Relaxed structures from a DFT study of an adlayer of Me-amd on Al-terminated RuAl(100)

They can include metastable forms and reference structures, such as a clean host or a free molecule. Learned potentials proposed many of the starting structures, and made any amorphous part.

A slab (Al72C16H36N8Ru54), relaxed in rev-vdW-DF2 with the first 72 atoms held:
186
Lattice="12.6974 0 0 0 12.6974 0 0 0 30" pbc="T T F"
Al 0 0 6
Al 4.233 0 6
Al 8.465 0 6
Al 2.116 2.116 6
Al 6.349 2.116 6
Al 10.581 2.116 6
Al 0 4.233 6
Al 4.233 4.233 6
Al 8.465 4.233 6
Al 2.116 6.349 6
Al 6.349 6.349 6
Al 10.581 6.349 6
Al 0 8.465 6
Al 4.233 8.465 6
Al 8.465 8.465 6
Al 2.116 10.581 6
Al 6.349 10.581 6
Al 10.581 10.581 6
Ru 2.116 0 7.496
Ru 6.349 0 7.496
Ru 10.581 0 7.496
Ru 0 2.116 7.496
Ru 4.233 2.116 7.496
Ru 8.465 2.116 7.496
Ru 2.116 4.233 7.496
Ru 6.349 4.233 7.496
Ru 10.581 4.233 7.496
Ru 0 6.349 7.496
Ru 4.233 6.349 7.496
Ru 8.465 6.349 7.496
Ru 2.116 8.465 7.496
Ru 6.349 8.465 7.496
Ru 10.581 8.465 7.496
Ru 0 10.581 7.496
Ru 4.233 10.581 7.496
Ru 8.465 10.581 7.496
Al 0 0 8.993
Al 4.233 0 8.993
Al 8.465 0 8.993
Al 2.116 2.116 8.993
Al 6.349 2.116 8.993
Al 10.581 2.116 8.993
Al 0 4.233 8.993
Al 4.233 4.233 8.993
Al 8.465 4.233 8.993
Al 2.116 6.349 8.993
Al 6.349 6.349 8.993
Al 10.581 6.349 8.993
Al 0 8.465 8.993
Al 4.233 8.465 8.993
Al 8.465 8.465 8.993
Al 2.116 10.581 8.993
Al 6.349 10.581 8.993
Al 10.581 10.581 8.993
Ru 2.116 0 10.489
Ru 6.349 0 10.489
Ru 10.581 0 10.489
Ru 0 2.116 10.489
Ru 4.233 2.116 10.489
Ru 8.465 2.116 10.489
Ru 2.116 4.233 10.489
Ru 6.349 4.233 10.489
Ru 10.581 4.233 10.489
Ru 0 6.349 10.489
Ru 4.233 6.349 10.489
Ru 8.465 6.349 10.489
Ru 2.116 8.465 10.489
Ru 6.349 8.465 10.489
Ru 10.581 8.465 10.489
Ru 0 10.581 10.489
Ru 4.233 10.581 10.489
Ru 8.465 10.581 10.489
Al 4.233 4.232 11.945
Al 10.581 10.581 11.945
Al 8.455 0.002 11.964
Al 12.696 0.012 11.96
Al 2.118 2.104 11.96
Al 6.359 2.114 11.964
Al 10.579 2.127 11.959
Al 8.48 4.221 11.983
Al 12.682 4.244 11.983
Al 10.583 6.338 11.959
Al 2.106 6.351 11.964
Al 6.347 6.36 11.96
Al 0.01 8.462 11.964
Al 4.23 8.476 11.959
Al 8.466 8.453 11.96
Al 2.131 10.569 11.983
Al 6.334 10.593 11.983
Al 4.234 12.686 11.959
Ru 6.367 0.02 13.536
Ru 0.005 2.147 13.538
Ru 4.265 2.119 13.503
Ru 8.447 2.096 13.536
Ru 2.103 4.241 13.499
Ru 6.362 4.224 13.499
Ru 4.2 6.345 13.503
Ru 8.46 6.318 13.539
Ru 0.019 6.369 13.536
Ru 2.098 8.445 13.536
Ru 6.354 8.496 13.539
Ru 10.614 8.468 13.503
Ru 0.013 10.573 13.499
Ru 8.452 10.589 13.499
Ru 2.111 12.666 13.538
Ru 10.549 12.694 13.503
Ru 10.581 4.233 13.573
Ru 4.232 10.581 13.573
Al 4.25 0.01 14.732
Al 12.671 -0.001 14.738
Al 2.143 2.117 14.738
Al 10.564 2.106 14.732
Al 4.232 4.232 14.73
Al 6.322 6.348 14.738
Al 10.599 6.359 14.732
Al 4.215 8.454 14.732
Al 8.492 8.466 14.738
Al 10.581 10.581 14.731
Al 6.384 2.147 14.937
Al 8.435 4.174 14.942
Al 0.03 4.291 14.942
Al 2.081 6.317 14.937
Al 0.035 8.496 14.937
Al 2.087 10.523 14.942
Al 6.378 10.64 14.942
Al 8.43 12.666 14.937
N 6.486 2.422 16.892
N 8.142 4.088 16.901
N 0.324 4.376 16.901
N 1.98 6.041 16.892
N 0.139 8.771 16.892
N 1.793 10.438 16.901
N 6.67 10.726 16.901
N 8.326 12.391 16.892
H 5.424 0.642 17.113
H 9.394 1.471 17.11
H 11.347 3.153 17.125
H 9.817 5.309 17.125
H 11.771 6.993 17.111
H 3.047 7.819 17.112
H 4.995 9.504 17.123
H 3.465 11.665 17.123
C 7.198 3.365 17.526
C 1.268 5.098 17.526
C 0.851 9.714 17.526
C 7.612 11.45 17.527
C 9.187 0.56 17.696
C 5.626 1.556 17.695
C 12.238 3.44 17.706
C 8.926 5.022 17.706
C 2.841 6.907 17.695
C 11.976 7.905 17.695
C 5.884 9.793 17.705
C 2.575 11.375 17.705
H 10.16 0.093 17.94
H 4.65 2.02 17.934
H 0.089 2.507 17.938
H 8.378 5.955 17.939
H 3.816 6.44 17.937
H 11.001 8.371 17.938
H 6.432 8.86 17.941
H 2.025 12.308 17.938
H 8.705 0.885 18.634
H 6.104 1.236 18.637
H 2.362 7.229 18.635
H 12.456 7.582 18.635
H 5.526 10.24 18.648
H 2.933 10.93 18.649
H 11.883 3.886 18.65
H 9.282 4.576 18.65
C 6.907 3.652 18.986
C 1.56 4.812 18.986
C 0.561 9.999 18.987
C 7.899 11.167 18.988
H 5.878 3.378 19.246
H 1.426 3.746 19.206
H 7.04 4.718 19.205
H 2.588 5.085 19.246
H 12.231 9.723 19.249
H 7.765 10.102 19.211
H 0.693 11.065 19.207
H 8.927 11.441 19.251
H 7.582 3.093 19.656
H 0.885 5.372 19.657
H 1.239 9.441 19.656
H 7.222 11.729 19.654

A slab (Al72C16H36N8Ru54), relaxed in rev-vdW-DF2 with the first 72 atoms held:
186
Lattice="12.6974 0 0 0 12.6974 0 0 0 30" pbc="T T F"
Al 0 0 6
Al 4.233 0 6
Al 8.465 0 6
Al 2.116 2.116 6
Al 6.349 2.116 6
Al 10.581 2.116 6
Al 0 4.233 6
Al 4.233 4.233 6
Al 8.465 4.233 6
Al 2.116 6.349 6
Al 6.349 6.349 6
Al 10.581 6.349 6
Al 0 8.465 6
Al 4.233 8.465 6
Al 8.465 8.465 6
Al 2.116 10.581 6
Al 6.349 10.581 6
Al 10.581 10.581 6
Ru 2.116 0 7.496
Ru 6.349 0 7.496
Ru 10.581 0 7.496
Ru 0 2.116 7.496
Ru 4.233 2.116 7.496
Ru 8.465 2.116 7.496
Ru 2.116 4.233 7.496
Ru 6.349 4.233 7.496
Ru 10.581 4.233 7.496
Ru 0 6.349 7.496
Ru 4.233 6.349 7.496
Ru 8.465 6.349 7.496
Ru 2.116 8.465 7.496
Ru 6.349 8.465 7.496
Ru 10.581 8.465 7.496
Ru 0 10.581 7.496
Ru 4.233 10.581 7.496
Ru 8.465 10.581 7.496
Al 0 0 8.993
Al 4.233 0 8.993
Al 8.465 0 8.993
Al 2.116 2.116 8.993
Al 6.349 2.116 8.993
Al 10.581 2.116 8.993
Al 0 4.233 8.993
Al 4.233 4.233 8.993
Al 8.465 4.233 8.993
Al 2.116 6.349 8.993
Al 6.349 6.349 8.993
Al 10.581 6.349 8.993
Al 0 8.465 8.993
Al 4.233 8.465 8.993
Al 8.465 8.465 8.993
Al 2.116 10.581 8.993
Al 6.349 10.581 8.993
Al 10.581 10.581 8.993
Ru 2.116 0 10.489
Ru 6.349 0 10.489
Ru 10.581 0 10.489
Ru 0 2.116 10.489
Ru 4.233 2.116 10.489
Ru 8.465 2.116 10.489
Ru 2.116 4.233 10.489
Ru 6.349 4.233 10.489
Ru 10.581 4.233 10.489
Ru 0 6.349 10.489
Ru 4.233 6.349 10.489
Ru 8.465 6.349 10.489
Ru 2.116 8.465 10.489
Ru 6.349 8.465 10.489
Ru 10.581 8.465 10.489
Ru 0 10.581 10.489
Ru 4.233 10.581 10.489
Ru 8.465 10.581 10.489
Al 2.124 2.124 11.945
Al 6.341 6.341 11.945
Al 8.473 8.473 11.945
Al 12.69 12.689 11.945
Al 8.452 0.013 11.97
Al 6.362 2.103 11.97
Al 10.568 2.121 11.968
Al 4.233 4.232 11.97
Al 8.47 4.219 11.968
Al 12.693 4.246 11.968
Al 10.595 6.344 11.968
Al 2.103 6.361 11.969
Al 0.013 8.452 11.969
Al 4.219 8.47 11.968
Al 2.121 10.567 11.968
Al 6.344 10.595 11.968
Al 10.581 10.581 11.97
Al 4.246 12.692 11.968
Ru 10.584 0.026 13.53
Ru 4.23 2.09 13.531
Ru 12.682 2.131 13.469
Ru 2.09 4.231 13.532
Ru 6.376 4.234 13.532
Ru 10.581 4.232 13.527
Ru 8.48 6.333 13.469
Ru 4.235 6.375 13.53
Ru 10.579 8.439 13.53
Ru 6.334 8.48 13.469
Ru 0.027 10.583 13.532
Ru 4.233 10.581 13.527
Ru 8.438 10.579 13.532
Ru 2.131 12.682 13.469
Ru 8.504 2.153 13.575
Ru 12.659 6.311 13.575
Ru 2.155 8.502 13.575
Ru 6.31 12.66 13.575
Al 0.027 0.026 14.725
Al 8.451 0.014 14.731
Al 2.09 2.09 14.725
Al 6.363 2.102 14.731
Al 4.233 4.232 14.743
Al 2.102 6.363 14.731
Al 6.376 6.375 14.725
Al 8.438 8.439 14.725
Al 0.014 8.451 14.73
Al 10.581 10.581 14.743
Al 10.634 2.162 14.945
Al 12.649 4.181 14.945
Al 8.514 4.284 14.945
Al 10.529 6.303 14.946
Al 4.285 8.51 14.946
Al 6.299 10.53 14.944
Al 2.166 10.632 14.944
Al 4.18 12.651 14.946
N 10.965 2.188 16.897
N 12.598 3.874 16.898
N 8.568 4.588 16.898
N 10.2 6.274 16.898
N 4.618 8.534 16.897
N 6.247 10.223 16.897
N 2.22 10.935 16.898
N 3.85 12.623 16.898
H 9.305 0.946 17.117
H 5.505 1.176 17.115
H 7.453 2.84 17.112
H 1.015 5.621 17.114
H 2.962 7.286 17.116
H 11.861 7.516 17.115
H 1.111 9.183 17.11
H 7.354 11.975 17.116
C 11.895 2.921 17.528
C 9.273 5.538 17.529
C 5.547 9.269 17.528
C 2.924 11.885 17.529
C 4.617 0.878 17.695
C 10.199 1.234 17.693
C 7.687 3.743 17.7
C 0.785 4.716 17.699
C 10.97 7.225 17.694
C 3.854 7.578 17.694
C 1.341 10.086 17.698
C 7.13 11.066 17.699
H 10.758 0.301 17.904
H 4.054 1.806 17.917
H 1.75 4.228 17.934
H 6.722 4.23 17.941
H 4.415 6.648 17.907
H 10.411 8.157 17.911
H 0.375 10.57 17.938
H 8.099 10.582 17.929
H 4.978 0.45 18.645
H 9.847 1.657 18.649
H 8.158 3.404 18.638
H 0.317 5.051 18.64
H 11.326 6.798 18.646
H 3.499 8.002 18.648
H 1.812 9.748 18.636
H 6.665 11.396 18.643
C 12.191 2.624 18.985
C 8.983 5.828 18.989
C 5.846 8.974 18.985
C 2.635 12.174 18.989
H 2.732 0.55 19.198
H 12.088 1.552 19.19
H 9.094 6.898 19.202
H 5.722 7.906 19.2
H 6.872 9.254 19.245
H 0.512 2.923 19.256
H 7.964 5.534 19.261
H 1.621 11.868 19.266
H 11.498 3.154 19.659
H 9.675 5.288 19.657
H 5.169 9.525 19.661
H 3.338 11.647 19.657

A slab (Al72C16H36N8Ru54), relaxed in rev-vdW-DF2 with the first 72 atoms held:
186
Lattice="12.6974 0 0 0 12.6974 0 0 0 30" pbc="T T F"
Al 0 0 6
Al 4.233 0 6
Al 8.465 0 6
Al 2.116 2.116 6
Al 6.349 2.116 6
Al 10.581 2.116 6
Al 0 4.233 6
Al 4.233 4.233 6
Al 8.465 4.233 6
Al 2.116 6.349 6
Al 6.349 6.349 6
Al 10.581 6.349 6
Al 0 8.465 6
Al 4.233 8.465 6
Al 8.465 8.465 6
Al 2.116 10.581 6
Al 6.349 10.581 6
Al 10.581 10.581 6
Ru 2.116 0 7.496
Ru 6.349 0 7.496
Ru 10.581 0 7.496
Ru 0 2.116 7.496
Ru 4.233 2.116 7.496
Ru 8.465 2.116 7.496
Ru 2.116 4.233 7.496
Ru 6.349 4.233 7.496
Ru 10.581 4.233 7.496
Ru 0 6.349 7.496
Ru 4.233 6.349 7.496
Ru 8.465 6.349 7.496
Ru 2.116 8.465 7.496
Ru 6.349 8.465 7.496
Ru 10.581 8.465 7.496
Ru 0 10.581 7.496
Ru 4.233 10.581 7.496
Ru 8.465 10.581 7.496
Al 0 0 8.993
Al 4.233 0 8.993
Al 8.465 0 8.993
Al 2.116 2.116 8.993
Al 6.349 2.116 8.993
Al 10.581 2.116 8.993
Al 0 4.233 8.993
Al 4.233 4.233 8.993
Al 8.465 4.233 8.993
Al 2.116 6.349 8.993
Al 6.349 6.349 8.993
Al 10.581 6.349 8.993
Al 0 8.465 8.993
Al 4.233 8.465 8.993
Al 8.465 8.465 8.993
Al 2.116 10.581 8.993
Al 6.349 10.581 8.993
Al 10.581 10.581 8.993
Ru 2.116 0 10.489
Ru 6.349 0 10.489
Ru 10.581 0 10.489
Ru 0 2.116 10.489
Ru 4.233 2.116 10.489
Ru 8.465 2.116 10.489
Ru 2.116 4.233 10.489
Ru 6.349 4.233 10.489
Ru 10.581 4.233 10.489
Ru 0 6.349 10.489
Ru 4.233 6.349 10.489
Ru 8.465 6.349 10.489
Ru 2.116 8.465 10.489
Ru 6.349 8.465 10.489
Ru 10.581 8.465 10.489
Ru 0 10.581 10.489
Ru 4.233 10.581 10.489
Ru 8.465 10.581 10.489
Al 2.116 2.116 11.945
Al 8.465 8.465 11.945
Al 8.453 0.015 11.983
Al 12.686 0.002 11.96
Al 6.36 2.114 11.959
Al 10.57 2.118 11.959
Al 4.244 4.231 11.96
Al 8.477 4.217 11.983
Al 12.695 4.242 11.964
Al 10.584 6.339 11.964
Al 2.105 6.364 11.983
Al 6.337 6.35 11.96
Al 0.011 8.463 11.959
Al 4.221 8.467 11.959
Al 2.128 10.566 11.983
Al 6.346 10.591 11.964
Al 10.593 10.58 11.96
Al 4.235 12.687 11.964
Ru 0.003 2.149 13.504
Ru 4.229 2.084 13.504
Ru 2.108 4.245 13.5
Ru 6.38 4.238 13.538
Ru 10.602 4.251 13.536
Ru 4.202 6.343 13.538
Ru 8.473 6.336 13.499
Ru 12.677 6.33 13.536
Ru 10.578 8.432 13.504
Ru 6.352 8.497 13.504
Ru 0.031 10.587 13.538
Ru 4.253 10.6 13.536
Ru 8.457 10.594 13.5
Ru 2.125 12.684 13.499
Ru 6.329 12.679 13.536
Ru 10.55 12.692 13.538
Ru 8.465 2.116 13.573
Ru 2.116 8.465 13.573
Al 0.001 0.027 14.739
Al 2.116 2.116 14.731
Al 6.338 2.099 14.732
Al 10.592 2.134 14.732
Al 4.232 4.206 14.738
Al 6.35 6.375 14.739
Al 12.687 8.447 14.732
Al 4.243 8.483 14.732
Al 8.465 8.465 14.731
Al 10.58 10.555 14.738
Al 0.032 4.267 14.937
Al 8.523 4.262 14.942
Al 2.058 6.319 14.941
Al 10.55 6.314 14.937
Al 2.175 10.611 14.942
Al 6.381 10.616 14.937
Al 4.201 12.662 14.937
Al 8.407 12.668 14.941
N 0.309 4.37 16.892
N 8.608 4.556 16.901
N 1.973 6.028 16.9
N 10.275 6.21 16.892
N 6.658 10.719 16.892
N 2.259 10.905 16.901
N 8.321 12.377 16.9
N 3.926 12.559 16.892
H 5.706 0.925 17.111
H 9.534 1.361 17.124
H 7.378 2.886 17.122
H 11.23 3.301 17.114
H 12.055 7.274 17.111
H 3.186 7.709 17.124
H 1.03 9.235 17.122
H 4.881 9.65 17.114
C 1.251 5.084 17.526
C 9.333 5.497 17.527
C 7.599 11.433 17.526
C 2.984 11.846 17.527
C 9.251 0.469 17.705
C 4.794 0.719 17.696
C 12.142 3.509 17.697
C 7.671 3.773 17.705
C 2.903 6.817 17.705
C 11.143 7.068 17.696
C 5.793 9.858 17.697
C 1.323 10.122 17.705
H 4.33 1.695 17.94
H 12.611 2.535 17.939
H 6.741 4.325 17.942
H 3.839 6.273 17.938
H 10.678 8.043 17.94
H 6.262 8.885 17.94
H 0.393 10.674 17.942
H 10.188 12.623 17.938
H 5.118 0.238 18.634
H 8.803 0.823 18.649
H 8.118 3.411 18.646
H 11.819 3.989 18.637
H 11.466 6.586 18.634
H 2.455 7.171 18.649
H 1.77 9.76 18.647
H 5.47 10.338 18.637
C 1.537 4.793 18.987
C 9.052 5.783 18.989
C 7.885 11.143 18.987
C 2.702 12.132 18.989
H 1.275 3.76 19.242
H 2.6 4.938 19.211
H 7.986 5.649 19.212
H 7.623 10.11 19.243
H 8.948 11.288 19.211
H 1.637 11.999 19.212
H 2.978 0.462 19.251
H 9.327 6.81 19.252
H 9.613 5.105 19.654
H 0.966 5.459 19.656
H 3.264 11.454 19.654
H 7.314 11.809 19.656

A slab (Al72C20H45N10Ru54), relaxed in rev-vdW-DF2 with the first 72 atoms held:
201
Lattice="12.6974 0 0 0 12.6974 0 0 0 30" pbc="T T F"
Al 0 0 6
Al 4.233 0 6
Al 8.465 0 6
Al 2.116 2.116 6
Al 6.349 2.116 6
Al 10.581 2.116 6
Al 0 4.233 6
Al 4.233 4.233 6
Al 8.465 4.233 6
Al 2.116 6.349 6
Al 6.349 6.349 6
Al 10.581 6.349 6
Al 0 8.465 6
Al 4.233 8.465 6
Al 8.465 8.465 6
Al 2.116 10.581 6
Al 6.349 10.581 6
Al 10.581 10.581 6
Ru 2.116 0 7.496
Ru 6.349 0 7.496
Ru 10.581 0 7.496
Ru 0 2.116 7.496
Ru 4.233 2.116 7.496
Ru 8.465 2.116 7.496
Ru 2.116 4.233 7.496
Ru 6.349 4.233 7.496
Ru 10.581 4.233 7.496
Ru 0 6.349 7.496
Ru 4.233 6.349 7.496
Ru 8.465 6.349 7.496
Ru 2.116 8.465 7.496
Ru 6.349 8.465 7.496
Ru 10.581 8.465 7.496
Ru 0 10.581 7.496
Ru 4.233 10.581 7.496
Ru 8.465 10.581 7.496
Al 0 0 8.993
Al 4.233 0 8.993
Al 8.465 0 8.993
Al 2.116 2.116 8.993
Al 6.349 2.116 8.993
Al 10.581 2.116 8.993
Al 0 4.233 8.993
Al 4.233 4.233 8.993
Al 8.465 4.233 8.993
Al 2.116 6.349 8.993
Al 6.349 6.349 8.993
Al 10.581 6.349 8.993
Al 0 8.465 8.993
Al 4.233 8.465 8.993
Al 8.465 8.465 8.993
Al 2.116 10.581 8.993
Al 6.349 10.581 8.993
Al 10.581 10.581 8.993
Ru 2.116 0 10.489
Ru 6.349 0 10.489
Ru 10.581 0 10.489
Ru 0 2.116 10.489
Ru 4.233 2.116 10.489
Ru 8.465 2.116 10.489
Ru 2.116 4.233 10.489
Ru 6.349 4.233 10.489
Ru 10.581 4.233 10.489
Ru 0 6.349 10.489
Ru 4.233 6.349 10.489
Ru 8.465 6.349 10.489
Ru 2.116 8.465 10.489
Ru 6.349 8.465 10.489
Ru 10.581 8.465 10.489
Ru 0 10.581 10.489
Ru 4.233 10.581 10.489
Ru 8.465 10.581 10.489
Al 2.099 6.346 11.946
Al 4.233 8.469 11.93
Al 12.685 8.467 11.949
Al 4.227 0.026 11.991
Al 8.456 0.008 11.989
Al 2.115 2.106 11.969
Al 6.338 2.114 11.968
Al 10.584 2.112 11.97
Al 0 4.22 11.963
Al 4.246 4.211 11.975
Al 8.464 4.247 11.972
Al 6.356 6.335 11.956
Al 10.566 6.344 11.987
Al 8.479 8.477 11.957
Al 2.118 10.592 11.955
Al 6.372 10.589 11.957
Al 10.588 10.571 11.989
Al -0.001 12.696 11.972
Ru 12.661 2.067 13.549
Ru 8.479 2.15 13.499
Ru 2.146 4.234 13.514
Ru 10.56 4.214 13.531
Ru 6.359 4.257 13.539
Ru 4.235 6.339 13.466
Ru 8.444 6.342 13.535
Ru 12.662 6.345 13.526
Ru 6.35 8.437 13.474
Ru 2.12 8.491 13.482
Ru 10.583 8.454 13.546
Ru 0.033 10.599 13.517
Ru 4.234 10.601 13.475
Ru 2.094 12.662 13.545
Ru 10.584 12.691 13.515
Ru 4.227 2.125 13.586
Ru 8.499 10.623 13.569
Ru 6.344 12.696 13.557
Al 2.086 2.095 14.732
Al 6.376 2.132 14.734
Al 0.004 4.209 14.714
Al 2.116 6.37 14.711
Al 0.006 8.489 14.716
Al 4.241 8.464 14.69
Al 8.459 8.469 14.717
Al 6.345 10.548 14.726
Al 8.499 0.076 14.935
Al 10.536 2.08 14.919
Al 4.273 4.287 14.938
Al 8.482 4.276 14.948
Al 6.304 6.335 14.915
Al 10.523 6.302 14.945
Al 2.175 10.581 14.932
Al 10.642 10.609 14.918
Al 4.189 12.667 14.934
Al 12.657 12.639 14.973
N 8.643 0.327 16.892
N 10.362 1.919 16.866
N 8.578 4.587 16.919
N 4.231 4.737 16.885
N 10.42 6.043 16.912
N 5.915 6.373 16.86
N 2.699 10.464 16.86
N 10.895 10.643 16.872
N 12.59 12.263 16.94
N 4.026 12.399 16.886
H 6.763 3.558 17.008
H 11.43 3.696 17.023
H 4.689 1.667 17.102
H 2.816 3.219 17.105
H 12.159 7.193 17.053
H 7.686 7.446 17.108
H 1.365 8.871 17.073
H 9.06 9.68 17.085
H 6.835 12.004 17.084
H 1.236 1.142 17.198
C 9.567 1.068 17.524
C 4.92 5.724 17.482
C 3.531 11.304 17.491
C 11.845 11.317 17.534
C 11.223 2.806 17.638
C 9.491 5.317 17.569
C 6.733 7.296 17.642
C 2.231 9.296 17.603
C 10.014 9.761 17.632
C 4.44 0.809 17.747
C 7.568 3.867 17.693
C 3.182 4.089 17.67
C 11.549 6.539 17.695
H 2.99 8.489 17.654
H 10.415 8.742 17.733
C 7.683 12.303 17.721
C 0.817 0.31 17.786
H 2.303 4.742 17.838
H 6.266 8.294 17.758
H 12.193 2.355 17.891
H 12.216 5.717 18.028
H 1.668 12.397 18.123
H 7.979 2.955 18.159
H 8.092 11.387 18.179
H 5.324 0.598 18.367
H 3.623 1.125 18.421
H 7.282 0.238 18.531
H 7.094 4.483 18.473
H 10.75 3.151 18.568
H 3.544 3.728 18.648
H 6.981 6.904 18.643
H 11.257 7.116 18.589
H 1.917 9.539 18.63
H 9.782 10.147 18.638
H 0.331 0.736 18.68
C 4.529 6.13 18.889
C 3.953 10.991 18.913
C 9.711 0.941 19.03
H 3.436 6.129 18.998
H 4.196 9.922 19.006
C 12.104 10.954 18.985
C 9.506 5.364 19.086
H 4.891 7.131 19.141
H 11.992 9.871 19.131
H 4.837 11.567 19.203
H 10.75 1.102 19.339
H 0.417 11.234 19.297
H 9.229 6.372 19.437
H 9.401 12.644 19.373
H 8.819 4.645 19.54
H 10.512 5.16 19.478
H 9.091 1.678 19.57
H 4.928 5.426 19.639
H 3.157 11.206 19.646
H 11.399 11.451 19.67

A slab (Al72C20H45N10Ru54), relaxed in rev-vdW-DF2 with the first 72 atoms held:
201
Lattice="12.6974 0 0 0 12.6974 0 0 0 30" pbc="T T F"
Al 0 0 6
Al 4.233 0 6
Al 8.465 0 6
Al 2.116 2.116 6
Al 6.349 2.116 6
Al 10.581 2.116 6
Al 0 4.233 6
Al 4.233 4.233 6
Al 8.465 4.233 6
Al 2.116 6.349 6
Al 6.349 6.349 6
Al 10.581 6.349 6
Al 0 8.465 6
Al 4.233 8.465 6
Al 8.465 8.465 6
Al 2.116 10.581 6
Al 6.349 10.581 6
Al 10.581 10.581 6
Ru 2.116 0 7.496
Ru 6.349 0 7.496
Ru 10.581 0 7.496
Ru 0 2.116 7.496
Ru 4.233 2.116 7.496
Ru 8.465 2.116 7.496
Ru 2.116 4.233 7.496
Ru 6.349 4.233 7.496
Ru 10.581 4.233 7.496
Ru 0 6.349 7.496
Ru 4.233 6.349 7.496
Ru 8.465 6.349 7.496
Ru 2.116 8.465 7.496
Ru 6.349 8.465 7.496
Ru 10.581 8.465 7.496
Ru 0 10.581 7.496
Ru 4.233 10.581 7.496
Ru 8.465 10.581 7.496
Al 0 0 8.993
Al 4.233 0 8.993
Al 8.465 0 8.993
Al 2.116 2.116 8.993
Al 6.349 2.116 8.993
Al 10.581 2.116 8.993
Al 0 4.233 8.993
Al 4.233 4.233 8.993
Al 8.465 4.233 8.993
Al 2.116 6.349 8.993
Al 6.349 6.349 8.993
Al 10.581 6.349 8.993
Al 0 8.465 8.993
Al 4.233 8.465 8.993
Al 8.465 8.465 8.993
Al 2.116 10.581 8.993
Al 6.349 10.581 8.993
Al 10.581 10.581 8.993
Ru 2.116 0 10.489
Ru 6.349 0 10.489
Ru 10.581 0 10.489
Ru 0 2.116 10.489
Ru 4.233 2.116 10.489
Ru 8.465 2.116 10.489
Ru 2.116 4.233 10.489
Ru 6.349 4.233 10.489
Ru 10.581 4.233 10.489
Ru 0 6.349 10.489
Ru 4.233 6.349 10.489
Ru 8.465 6.349 10.489
Ru 2.116 8.465 10.489
Ru 6.349 8.465 10.489
Ru 10.581 8.465 10.489
Ru 0 10.581 10.489
Ru 4.233 10.581 10.489
Ru 8.465 10.581 10.489
Al 0.005 0.012 11.946
Al 6.343 6.333 11.944
Al 8.48 8.466 11.948
Al 4.239 0.002 11.966
Al 8.451 0.003 11.955
Al 2.137 2.115 11.985
Al 6.367 2.102 11.991
Al 10.599 2.126 11.967
Al 4.214 4.229 11.982
Al 8.445 4.222 11.968
Al 12.683 4.246 11.988
Al 2.111 6.349 11.963
Al 10.594 6.346 11.951
Al 0.01 8.454 11.975
Al 4.22 8.463 11.97
Al 2.126 10.582 11.972
Al 6.337 10.598 11.975
Al 10.57 10.584 11.952
Ru 2.117 0.001 13.524
Ru 10.58 0.037 13.491
Ru 0.029 2.144 13.53
Ru 4.272 2.136 13.538
Ru 8.502 2.138 13.527
Ru 2.085 4.215 13.537
Ru 6.315 4.204 13.536
Ru 10.55 4.21 13.521
Ru 4.233 6.333 13.517
Ru 8.463 6.316 13.486
Ru 2.122 8.485 13.538
Ru 6.341 8.472 13.464
Ru 10.61 8.472 13.527
Ru 0.015 10.576 13.483
Ru 4.222 10.563 13.539
Ru 8.432 10.575 13.532
Ru 12.695 6.362 13.558
Ru 6.349 12.686 13.57
Al 4.222 0.002 14.735
Al 8.472 0.02 14.727
Al 12.693 0.001 14.708
Al 10.572 6.328 14.719
Al 2.124 6.351 14.725
Al 6.348 6.354 14.708
Al 8.46 8.435 14.715
Al 10.585 10.612 14.715
Al 2.168 2.132 14.924
Al 10.642 2.15 14.941
Al 8.411 4.211 14.922
Al 12.633 4.225 14.941
Al 0.043 8.523 14.944
Al 4.26 8.467 14.887
Al 6.293 10.517 14.947
Al 2.096 10.569 14.93
Al 6.425 2.13 14.957
Al 4.176 4.209 14.954
N 4.546 8.479 16.834
N 6.801 2.223 16.921
N 10.936 2.232 16.903
N 2.365 2.279 16.887
N 3.961 4.003 16.925
N 8.166 4.128 16.875
N 12.291 4.149 16.903
N 0.018 8.974 16.895
N 6.304 10.025 16.892
N 1.869 10.422 16.891
H 10.066 0.338 16.954
H 1.313 0.483 17.023
H 0.558 5.997 17.021
H 8.81 6.107 16.985
H 5.508 0.591 17.095
H 5.618 5.263 17.128
H 11.093 7.67 17.074
H 3.82 11.147 17.076
H 7.826 11.436 17.12
H 3.469 6.696 17.201
H 2.537 8.184 17.339
C 7.568 3.131 17.544
C 5.557 9.072 17.48
C 0.844 9.826 17.523
C 3.124 3.158 17.553
C 11.6 3.201 17.557
C 8.73 5.23 17.649
C 3.517 7.736 17.558
C 10.425 1.096 17.668
C 6.131 1.223 17.747
C 1.555 1.347 17.662
C 0.219 5.2 17.701
C 11.587 8.453 17.666
C 7.415 10.574 17.668
C 2.95 10.959 17.723
C 4.901 4.731 17.773
H 8.252 9.858 17.791
H 10.819 9.225 17.868
H 0.603 1.787 17.988
H 9.743 5.017 18.032
H 2.694 11.903 18.223
H 6.834 0.549 18.267
H 11.213 0.606 18.273
H 9.584 1.353 18.333
H 1.101 4.839 18.26
H 5.472 4.05 18.415
H 4.42 5.475 18.427
H 12.221 5.663 18.422
H 5.47 1.677 18.507
H 8.089 5.525 18.499
H 3.267 10.242 18.498
H 2.081 0.967 18.55
H 11.896 8.011 18.629
H 3.647 7.731 18.651
H 7.105 10.922 18.669
C 5.923 8.635 18.885
C 7.769 3.05 19.048
H 7.015 8.551 18.974
C 0.607 10.124 18.989
C 3.05 3.2 19.07
C 11.584 3.251 19.076
H 5.498 7.657 19.129
H 12.238 10.316 19.171
H 8.764 3.415 19.326
H 1.172 11 19.321
H 7.663 2.025 19.419
H 2.066 2.888 19.435
H 11.047 4.146 19.427
H 11.104 2.376 19.522
H 3.795 2.529 19.53
H 12.602 3.33 19.483
H 3.246 4.209 19.451
H 7.037 3.668 19.595
H 0.894 9.271 19.628
H 5.591 9.358 19.648
